Relaxed structures from a DFT study of COH adsorbed on Si-terminated NiSi2(111)

They can include metastable forms and reference structures, such as a clean host or a free molecule. Learned potentials proposed many of the starting structures, and made any amorphous part.

A slab (CHNi36OSi72), relaxed in rev-vdW-DF2 with the first 54 atoms held:
111
Lattice="11.5344 0 0 -5.7672 9.9891 0 0 0 27.5" pbc="T T F"
Si 0 2.22 6
Si 3.845 2.22 6
Si 7.69 2.22 6
Si -1.922 5.55 6
Si 1.922 5.55 6
Si 5.767 5.55 6
Si -3.845 8.879 6
Si 0 8.879 6
Si 3.845 8.879 6
Ni 1.922 1.11 6.785
Ni 5.767 1.11 6.785
Ni 9.612 1.11 6.785
Ni 0 4.44 6.785
Ni 3.845 4.44 6.785
Ni 7.69 4.44 6.785
Ni -1.922 7.769 6.785
Ni 1.922 7.769 6.785
Ni 5.767 7.769 6.785
Si 0 0 7.57
Si 3.845 0 7.57
Si 7.69 0 7.57
Si -1.922 3.33 7.57
Si 1.922 3.33 7.57
Si 5.767 3.33 7.57
Si -3.845 6.659 7.57
Si 0 6.659 7.57
Si 3.845 6.659 7.57
Si 1.922 1.11 9.139
Si 5.767 1.11 9.139
Si 9.612 1.11 9.139
Si 0 4.44 9.139
Si 3.845 4.44 9.139
Si 7.69 4.44 9.139
Si -1.922 7.769 9.139
Si 1.922 7.769 9.139
Si 5.767 7.769 9.139
Ni 0 0 9.924
Ni 3.845 0 9.924
Ni 7.69 0 9.924
Ni -1.922 3.33 9.924
Ni 1.922 3.33 9.924
Ni 5.767 3.33 9.924
Ni -3.845 6.659 9.924
Ni 0 6.659 9.924
Ni 3.845 6.659 9.924
Si 0 2.22 10.709
Si 3.845 2.22 10.709
Si 7.69 2.22 10.709
Si -1.922 5.55 10.709
Si 1.922 5.55 10.709
Si 5.767 5.55 10.709
Si -3.845 8.879 10.709
Si 0 8.879 10.709
Si 3.845 8.879 10.709
Si -1.896 3.319 12.276
Si 1.956 3.298 12.275
Si 5.802 3.31 12.278
Si 0.031 6.641 12.271
Si 3.889 6.646 12.275
Si -3.81 6.667 12.276
Si -5.747 9.977 12.27
Si -1.913 9.956 12.277
Si 1.945 9.972 12.276
Ni 3.877 2.17 13.04
Ni 1.961 5.527 13.048
Ni 5.827 5.547 13.039
Ni 0.026 2.203 13.053
Ni 7.725 2.199 13.061
Ni -1.886 5.545 13.064
Ni -3.85 8.881 13.123
Ni 0.021 8.85 13.063
Ni 3.872 8.865 13.054
Si 0.033 4.421 13.849
Si 3.908 4.403 13.771
Si 1.953 7.75 13.846
Si 1.945 1.121 13.928
Si 5.796 1.081 13.851
Si 9.653 1.086 13.868
Si 7.73 4.428 13.852
Si 5.768 7.744 13.93
Si -1.915 7.765 13.874
Si 0.015 2.202 15.446
Si 3.886 2.159 15.439
Si 7.733 2.194 15.432
Si 1.994 5.506 15.382
Si 5.844 5.543 15.435
Si -1.858 5.556 15.448
Si 0.024 8.822 15.446
Si 3.867 8.874 15.447
Si -3.871 8.893 15.523
Ni 4.004 4.351 16.011
Ni 0.071 4.438 16.147
Ni 1.955 7.71 16.142
Ni 5.82 1.04 16.151
Ni 9.632 1.098 16.17
Ni 7.779 4.428 16.153
Ni -1.935 7.776 16.176
Ni 1.938 1.171 16.264
Ni 5.721 7.722 16.269
Si 3.866 0.008 16.913
Si -1.847 3.323 16.883
Si 5.887 3.258 16.851
Si 7.696 6.636 16.912
Si 0.013 6.652 16.929
Si 1.963 9.927 16.882
Si -5.76 9.986 16.948
Si 2.045 3.572 17.079
Si 3.693 6.438 17.073
C 3.226 4.798 17.994
O 3.787 4.382 19.177
H 4.461 5.021 19.479

A slab (CHNi36OSi72), relaxed in rev-vdW-DF2 with the first 54 atoms held:
111
Lattice="11.5344 0 0 -5.7672 9.9891 0 0 0 27.5" pbc="T T F"
Si 0 2.22 6
Si 3.845 2.22 6
Si 7.69 2.22 6
Si -1.922 5.55 6
Si 1.922 5.55 6
Si 5.767 5.55 6
Si -3.845 8.879 6
Si 0 8.879 6
Si 3.845 8.879 6
Ni 1.922 1.11 6.785
Ni 5.767 1.11 6.785
Ni 9.612 1.11 6.785
Ni 0 4.44 6.785
Ni 3.845 4.44 6.785
Ni 7.69 4.44 6.785
Ni -1.922 7.769 6.785
Ni 1.922 7.769 6.785
Ni 5.767 7.769 6.785
Si 0 0 7.57
Si 3.845 0 7.57
Si 7.69 0 7.57
Si -1.922 3.33 7.57
Si 1.922 3.33 7.57
Si 5.767 3.33 7.57
Si -3.845 6.659 7.57
Si 0 6.659 7.57
Si 3.845 6.659 7.57
Si 1.922 1.11 9.139
Si 5.767 1.11 9.139
Si 9.612 1.11 9.139
Si 0 4.44 9.139
Si 3.845 4.44 9.139
Si 7.69 4.44 9.139
Si -1.922 7.769 9.139
Si 1.922 7.769 9.139
Si 5.767 7.769 9.139
Ni 0 0 9.924
Ni 3.845 0 9.924
Ni 7.69 0 9.924
Ni -1.922 3.33 9.924
Ni 1.922 3.33 9.924
Ni 5.767 3.33 9.924
Ni -3.845 6.659 9.924
Ni 0 6.659 9.924
Ni 3.845 6.659 9.924
Si 0 2.22 10.709
Si 3.845 2.22 10.709
Si 7.69 2.22 10.709
Si -1.922 5.55 10.709
Si 1.922 5.55 10.709
Si 5.767 5.55 10.709
Si -3.845 8.879 10.709
Si 0 8.879 10.709
Si 3.845 8.879 10.709
Si -1.886 3.32 12.276
Si 1.949 3.309 12.279
Si 5.794 3.296 12.275
Si -3.818 6.639 12.27
Si 3.859 6.647 12.275
Si 0.026 6.668 12.275
Si -5.729 9.97 12.275
Si -1.873 9.953 12.276
Si 1.967 9.98 12.271
Ni 3.876 2.167 13.039
Ni 1.924 5.544 13.039
Ni 5.788 5.524 13.047
Ni 0.029 2.197 13.06
Ni 7.731 2.206 13.053
Ni -1.895 5.548 13.062
Ni -3.803 8.845 13.062
Ni 0.074 8.883 13.122
Ni 3.884 8.864 13.057
Si 3.845 4.401 13.772
Si 7.722 4.422 13.847
Si 5.805 7.746 13.849
Si 1.961 1.078 13.852
Si 5.815 1.123 13.927
Si 9.639 1.084 13.869
Si 0.027 4.426 13.853
Si 1.992 7.741 13.934
Si -1.862 7.766 13.872
Si 0.06 2.193 15.431
Si 3.905 2.157 15.439
Si 7.776 2.2 15.449
Si 1.947 5.541 15.437
Si 5.798 5.506 15.382
Si -1.886 5.554 15.448
Si -3.77 8.818 15.446
Si 3.925 8.873 15.448
Si 0.125 8.89 15.523
Ni 3.786 4.347 16.011
Ni 1.972 1.036 16.149
Ni 7.721 4.437 16.146
Ni 5.836 7.705 16.146
Ni 9.696 1.097 16.169
Ni 0.013 4.427 16.152
Ni -1.808 7.774 16.175
Ni 5.855 1.167 16.263
Ni 2.071 7.723 16.271
Si 3.924 0.007 16.911
Si -1.9 3.321 16.884
Si 1.9 3.255 16.855
Si -3.759 6.649 16.93
Si 0.095 6.636 16.912
Si -5.711 9.925 16.886
Si 2.015 9.983 16.95
Si 5.742 3.575 17.08
Si 4.095 6.435 17.072
C 4.558 4.798 17.997
O 4 4.383 19.182
H 3.328 5.023 19.485

A slab (CHNi36OSi72), relaxed in rev-vdW-DF2 with the first 54 atoms held:
111
Lattice="11.5344 0 0 -5.7672 9.9891 0 0 0 27.5" pbc="T T F"
Si 0 2.22 6
Si 3.845 2.22 6
Si 7.69 2.22 6
Si -1.922 5.55 6
Si 1.922 5.55 6
Si 5.767 5.55 6
Si -3.845 8.879 6
Si 0 8.879 6
Si 3.845 8.879 6
Ni 1.922 1.11 6.785
Ni 5.767 1.11 6.785
Ni 9.612 1.11 6.785
Ni 0 4.44 6.785
Ni 3.845 4.44 6.785
Ni 7.69 4.44 6.785
Ni -1.922 7.769 6.785
Ni 1.922 7.769 6.785
Ni 5.767 7.769 6.785
Si 0 0 7.57
Si 3.845 0 7.57
Si 7.69 0 7.57
Si -1.922 3.33 7.57
Si 1.922 3.33 7.57
Si 5.767 3.33 7.57
Si -3.845 6.659 7.57
Si 0 6.659 7.57
Si 3.845 6.659 7.57
Si 1.922 1.11 9.139
Si 5.767 1.11 9.139
Si 9.612 1.11 9.139
Si 0 4.44 9.139
Si 3.845 4.44 9.139
Si 7.69 4.44 9.139
Si -1.922 7.769 9.139
Si 1.922 7.769 9.139
Si 5.767 7.769 9.139
Ni 0 0 9.924
Ni 3.845 0 9.924
Ni 7.69 0 9.924
Ni -1.922 3.33 9.924
Ni 1.922 3.33 9.924
Ni 5.767 3.33 9.924
Ni -3.845 6.659 9.924
Ni 0 6.659 9.924
Ni 3.845 6.659 9.924
Si 0 2.22 10.709
Si 3.845 2.22 10.709
Si 7.69 2.22 10.709
Si -1.922 5.55 10.709
Si 1.922 5.55 10.709
Si 5.767 5.55 10.709
Si -3.845 8.879 10.709
Si 0 8.879 10.709
Si 3.845 8.879 10.709
Si -1.893 3.313 12.266
Si 1.957 3.314 12.273
Si 5.797 3.32 12.274
Si -3.811 6.645 12.278
Si 0.044 6.638 12.278
Si 3.882 6.636 12.275
Si -5.735 9.968 12.265
Si -1.888 9.985 12.277
Si 1.95 9.97 12.268
Ni 0.025 2.195 13.037
Ni 3.882 2.221 13.085
Ni 7.722 2.202 13.054
Ni -1.88 5.53 13.063
Ni 1.974 5.523 13.085
Ni 5.803 5.532 13.086
Ni -3.805 8.872 13.063
Ni 0.031 8.861 13.059
Ni 3.879 8.86 13.052
Si 5.803 1.091 13.846
Si 9.639 1.085 13.836
Si 0.041 4.412 13.85
Si 7.735 4.42 13.847
Si 1.959 7.751 13.846
Si 5.809 7.76 13.844
Si 1.956 1.101 13.85
Si 3.899 4.429 13.939
Si -1.885 7.751 13.854
Si -0.028 2.146 15.387
Si 7.733 2.198 15.421
Si -1.849 5.527 15.446
Si 3.895 8.841 15.421
Si -3.776 8.868 15.445
Si 0.048 8.85 15.442
Si 3.883 2.211 15.46
Si 1.985 5.503 15.462
Si 5.825 5.528 15.473
Ni 5.801 1.094 16.147
Ni 7.767 4.419 16.146
Ni 1.972 7.722 16.147
Ni 5.839 7.763 16.142
Ni 1.949 1.104 16.155
Ni 9.617 1.055 16.153
Ni 0.059 4.375 16.154
Ni -1.858 7.748 16.161
Ni 3.933 4.432 16.333
Si -1.862 3.282 16.893
Si 5.915 3.275 16.949
Si -3.776 6.644 16.883
Si 0.049 6.609 16.924
Si 1.946 9.947 16.86
Si -5.73 9.982 16.889
Si -1.889 9.97 16.925
Si 1.83 3.215 17.001
Si 3.921 6.732 16.953
C 3.17 4.003 17.978
O 3.404 4.164 19.256
H 4.241 4.667 19.392
